Relaxed structures: Fm-3m LiBr(100) on Cmc21 HfGeTe4(010)

9 cells of LiBr(100) on 3 of HfGeTe4(010), with [011] along [10-1]; the film is strained by +1.7% and −2.8% in the plane and +0.5% along its normal. The learned potential PET-MAD placed the film on the substrate, for up to three pairs of terminations. DFT then relaxed up to 6 Å on each side of the interface, with the rest of the substrate held and the rest of the film rigid, and the same atoms of each slab alone.

The interface (63 Br, 18 Ge, 18 Hf, 63 Li and 72 Te atoms), relaxed in r2SCAN+rVV10:
234
Lattice="3.9803 11.0356 0 -11.9408 0 0 0 0 56" pbc="T T F"
Te -7.958 10.693 6.617
Te -3.978 10.693 6.617
Te 0.003 10.693 6.617
Te -7.959 2.099 7.863
Te -3.979 2.099 7.863
Te 0.002 2.099 7.863
Te -5.976 8.017 8.205
Te -1.996 8.017 8.205
Te 1.984 8.017 8.205
Hf -9.952 0.031 8.744
Hf -5.972 0.031 8.744
Hf -1.992 0.031 8.744
Te -9.951 4.679 9.87
Te -5.971 4.679 9.87
Te -1.991 4.679 9.87
Ge -7.963 7.636 9.969
Ge -3.983 7.636 9.969
Ge -0.003 7.636 9.969
Ge -9.952 2.111 10.647
Ge -5.972 2.111 10.647
Ge -1.992 2.111 10.647
Te -7.961 10.209 10.752
Te -3.981 10.209 10.752
Te -0.001 10.209 10.752
Hf -7.961 5.528 11.872
Hf -3.98 5.528 11.872
Hf 0 5.528 11.872
Te -7.961 2.525 12.395
Te -3.98 2.525 12.395
Te 0 2.525 12.395
Te -5.97 7.589 12.703
Te -1.99 7.589 12.703
Te 1.99 7.589 12.703
Te -9.951 5.193 14.037
Te -5.97 5.193 14.037
Te -1.99 5.193 14.037
Te -5.97 10.711 14.655
Te -1.99 10.711 14.655
Te 1.99 10.711 14.655
Te -9.951 2.071 15.989
Te -5.97 2.071 15.989
Te -1.99 2.071 15.989
Te -7.961 8.043 16.297
Te -3.98 8.043 16.297
Te 0 8.043 16.297
Hf -7.961 0.01 16.82
Hf -3.98 0.01 16.82
Hf 0 0.01 16.82
Te -7.961 4.68 17.969
Te -3.98 4.68 17.969
Te 0 4.68 17.969
Ge -5.97 7.607 18.043
Ge -1.99 7.607 18.043
Ge 1.99 7.607 18.043
Ge -7.961 2.09 18.746
Ge -3.98 2.09 18.746
Ge 0 2.09 18.746
Te -5.97 10.198 18.82
Te -1.99 10.198 18.82
Te 1.99 10.198 18.82
Hf -5.97 5.528 19.969
Hf -1.99 5.528 19.969
Hf 1.99 5.528 19.969
Te -9.951 2.525 20.492
Te -5.97 2.525 20.492
Te -1.99 2.525 20.492
Te -7.961 7.589 20.8
Te -3.98 7.589 20.8
Te 0 7.589 20.8
Te -7.961 5.193 22.134
Te -3.98 5.193 22.134
Te 0 5.193 22.134
Te -7.961 10.711 22.752
Te -3.98 10.711 22.752
Te 0 10.711 22.752
Te -7.961 2.071 24.086
Te -3.98 2.071 24.086
Te 0 2.071 24.086
Te -5.97 8.043 24.394
Te -1.99 8.043 24.394
Te 1.99 8.043 24.394
Hf -9.948 0.008 24.916
Hf -5.968 0.007 24.913
Hf -1.995 0.006 24.913
Te -9.944 4.662 26.005
Te -5.96 4.668 26.028
Te -1.992 4.659 26.021
Ge -7.966 7.627 26.128
Ge -3.975 7.625 26.131
Ge 0.002 7.626 26.133
Ge -9.945 2.09 26.835
Ge -5.962 2.087 26.832
Ge -2.005 2.085 26.836
Te -7.963 10.202 26.915
Te -3.973 10.203 26.916
Te 0.003 10.199 26.922
Hf -7.964 5.544 27.993
Hf 0.003 5.523 27.994
Hf -3.974 5.552 28.011
Te -7.947 2.506 28.589
Te -3.989 2.512 28.601
Te -0.003 2.478 28.582
Te -5.977 7.65 28.818
Te -1.984 7.582 28.941
Te 1.984 7.562 28.977
Te -9.956 5.028 30.033
Te -1.981 5.107 30.104
Te -5.961 5.276 30.141
Br -5.971 0.06 32.883
Br -9.493 1.332 32.889
Br -1.064 2.552 32.91
Br -6.859 8.658 32.906
Br 1.565 9.901 32.9
Br -4.61 3.661 33.038
Br -3.332 7.447 32.976
Li 0.015 0.092 33.096
Li -3.524 1.262 33.121
Li -5.731 6.214 33.141
Br 0.248 6.283 33.098
Li -0.874 8.698 33.142
Li -4.418 9.899 33.108
Li -7.066 2.478 33.194
Li 1.341 3.776 33.2
Br -8.145 4.963 33.198
Li -2.182 5.02 33.151
Li 2.68 7.463 33.185
Li -9.501 1.308 35.647
Li -6.836 8.668 35.641
Li -5.957 0.073 35.651
Br 0.018 0.087 35.724
Li -1.096 2.534 35.653
Li -4.626 3.744 35.696
Li 0.238 6.232 35.722
Li -3.307 7.444 35.665
Br -4.42 9.899 35.733
Li 1.568 9.898 35.651
Br -3.513 1.286 35.751
Br -7.061 2.492 35.788
Br 1.327 3.743 35.788
Li -8.154 4.986 35.77
Br -2.199 4.98 35.763
Br -5.716 6.22 35.774
Br 2.679 7.473 35.789
Br -0.879 8.689 35.764
Br -5.955 0.081 38.483
Li 0.016 0.081 38.483
Br -9.493 1.308 38.483
Li -3.522 1.308 38.483
Li -7.06 2.534 38.483
Br -1.09 2.534 38.483
Br -4.628 3.76 38.483
Li 1.342 3.76 38.483
Br -8.166 4.986 38.483
Li -2.196 4.986 38.483
Li -5.734 6.212 38.483
Br 0.237 6.212 38.483
Br -3.301 7.438 38.483
Li 2.669 7.438 38.483
Br -6.839 8.665 38.483
Li -0.869 8.665 38.483
Li -4.407 9.891 38.483
Br 1.564 9.891 38.483
Li -5.955 0.081 41.218
Br 0.016 0.081 41.218
Li -9.493 1.308 41.218
Br -3.522 1.308 41.218
Br -7.06 2.534 41.218
Li -1.09 2.534 41.218
Li -4.628 3.76 41.218
Br 1.342 3.76 41.218
Li -8.166 4.986 41.218
Br -2.196 4.986 41.218
Br -5.734 6.212 41.218
Li 0.237 6.212 41.218
Li -3.301 7.438 41.218
Br 2.669 7.438 41.218
Li -6.839 8.665 41.218
Br -0.869 8.665 41.218
Br -4.407 9.891 41.218
Li 1.564 9.891 41.218
Br -5.955 0.081 43.953
Li 0.016 0.081 43.953
Br -9.493 1.308 43.953
Li -3.522 1.308 43.953
Li -7.06 2.534 43.953
Br -1.09 2.534 43.953
Br -4.628 3.76 43.953
Li 1.342 3.76 43.953
Br -8.166 4.986 43.953
Li -2.196 4.986 43.953
Li -5.734 6.212 43.953
Br 0.237 6.212 43.953
Br -3.301 7.438 43.953
Li 2.669 7.438 43.953
Br -6.839 8.665 43.953
Li -0.869 8.665 43.953
Li -4.407 9.891 43.953
Br 1.564 9.891 43.953
Br 0.017 0.08 46.644
Br -3.521 1.307 46.644
Br -7.059 2.533 46.644
Br 1.343 3.759 46.644
Br -2.195 4.985 46.644
Br -5.733 6.211 46.644
Br 2.67 7.438 46.644
Br -0.868 8.664 46.644
Br -4.406 9.89 46.644
Li -5.941 0.091 46.729
Li -9.479 1.317 46.729
Li -1.077 2.543 46.729
Li -4.615 3.77 46.729
Li -8.153 4.996 46.729
Li 0.25 6.222 46.729
Li -3.288 7.448 46.729
Li -6.826 8.674 46.729
Li 1.577 9.901 46.729
Li 0.018 0.086 49.209
Li -3.52 1.312 49.209
Li -7.058 2.538 49.209
Li 1.345 3.764 49.209
Li -2.193 4.991 49.209
Li -5.731 6.217 49.209
Li 2.671 7.443 49.209
Li -0.867 8.669 49.209
Li -4.405 9.895 49.209
Br -5.955 0.081 49.448
Br -9.493 1.307 49.448
Br -1.09 2.533 49.448
Br -4.628 3.76 49.448
Br -8.166 4.986 49.448
Br 0.237 6.212 49.448
Br -3.301 7.438 49.448
Br -6.839 8.664 49.448
Br 1.564 9.89 49.448

The strained slab of Fm-3m LiBr(100) alone (63 Br and 63 Li atoms), relaxed in r2SCAN+rVV10:
126
Lattice="3.9803 11.0356 0 -11.9408 0 0 0 0 30.24" pbc="T T F"
Br -5.954 0.077 6.885
Br -9.484 1.308 6.895
Br -1.087 2.528 6.887
Br -4.621 3.753 6.891
Br -8.161 4.99 6.89
Br 0.237 6.204 6.888
Br -3.299 7.438 6.885
Br -6.838 8.667 6.887
Br 1.562 9.881 6.89
Li 0.021 0.087 7.135
Li -3.533 1.303 7.13
Li -7.06 2.535 7.136
Li 1.342 3.757 7.135
Li -2.19 4.989 7.131
Li -5.737 6.215 7.133
Li 2.67 7.438 7.137
Li -0.874 8.675 7.129
Li -4.406 9.888 7.133
Li -5.956 0.09 9.6
Li -9.49 1.315 9.602
Li -1.09 2.535 9.591
Li -4.622 3.771 9.597
Li -8.163 4.985 9.593
Li 0.238 6.22 9.594
Li -3.293 7.444 9.593
Li -6.839 8.668 9.599
Li 1.566 9.888 9.59
Br 0.02 0.079 9.697
Br -3.52 1.304 9.698
Br -7.056 2.532 9.699
Br 1.346 3.758 9.697
Br -2.194 4.986 9.693
Br -5.731 6.211 9.697
Br 2.669 7.437 9.697
Br -0.868 8.661 9.696
Br -4.405 9.892 9.697
Br -5.953 0.079 12.39
Li 0.017 0.079 12.39
Br -9.491 1.305 12.39
Li -3.521 1.305 12.39
Li -7.059 2.531 12.39
Br -1.088 2.531 12.39
Br -4.626 3.757 12.39
Li 1.344 3.757 12.39
Br -8.164 4.983 12.39
Li -2.194 4.983 12.39
Li -5.732 6.21 12.39
Br 0.238 6.21 12.39
Br -3.3 7.436 12.39
Li 2.671 7.436 12.39
Br -6.838 8.662 12.39
Li -0.867 8.662 12.39
Li -4.405 9.888 12.39
Br 1.565 9.888 12.39
Li -5.953 0.079 15.125
Br 0.017 0.079 15.125
Li -9.491 1.305 15.125
Br -3.521 1.305 15.125
Br -7.059 2.531 15.125
Li -1.088 2.531 15.125
Li -4.626 3.757 15.125
Br 1.344 3.757 15.125
Li -8.164 4.983 15.125
Br -2.194 4.983 15.125
Br -5.732 6.21 15.125
Li 0.238 6.21 15.125
Li -3.3 7.436 15.125
Br 2.671 7.436 15.125
Li -6.838 8.662 15.125
Br -0.867 8.662 15.125
Br -4.405 9.888 15.125
Li 1.565 9.888 15.125
Br -5.953 0.079 17.861
Li 0.017 0.079 17.861
Br -9.491 1.305 17.861
Li -3.521 1.305 17.861
Li -7.059 2.531 17.861
Br -1.088 2.531 17.861
Br -4.626 3.757 17.861
Li 1.344 3.757 17.861
Br -8.164 4.983 17.861
Li -2.194 4.983 17.861
Li -5.732 6.21 17.861
Br 0.238 6.21 17.861
Br -3.3 7.436 17.861
Li 2.671 7.436 17.861
Br -6.838 8.662 17.861
Li -0.867 8.662 17.861
Li -4.405 9.888 17.861
Br 1.565 9.888 17.861
Li -5.94 0.088 20.636
Br 0.018 0.078 20.551
Li -9.478 1.315 20.636
Br -3.52 1.304 20.551
Br -7.058 2.53 20.551
Li -1.075 2.541 20.636
Li -4.613 3.767 20.636
Br 1.345 3.756 20.551
Li -8.151 4.993 20.636
Br -2.193 4.982 20.551
Br -5.731 6.209 20.551
Li 0.252 6.219 20.636
Li -3.286 7.446 20.636
Br 2.672 7.435 20.551
Li -6.824 8.672 20.636
Br -0.866 8.661 20.551
Br -4.404 9.887 20.551
Li 1.579 9.898 20.636
Li 0.019 0.083 23.117
Li -3.519 1.309 23.117
Li -7.057 2.536 23.117
Li 1.346 3.762 23.117
Li -2.192 4.988 23.117
Li -5.73 6.214 23.117
Li 2.673 7.44 23.117
Li -0.865 8.666 23.117
Li -4.403 9.893 23.117
Br -5.953 0.078 23.356
Br -9.491 1.305 23.356
Br -1.088 2.531 23.356
Br -4.626 3.757 23.356
Br -8.164 4.983 23.356
Br 0.239 6.209 23.356
Br -3.3 7.436 23.356
Br -6.838 8.662 23.356
Br 1.565 9.888 23.356
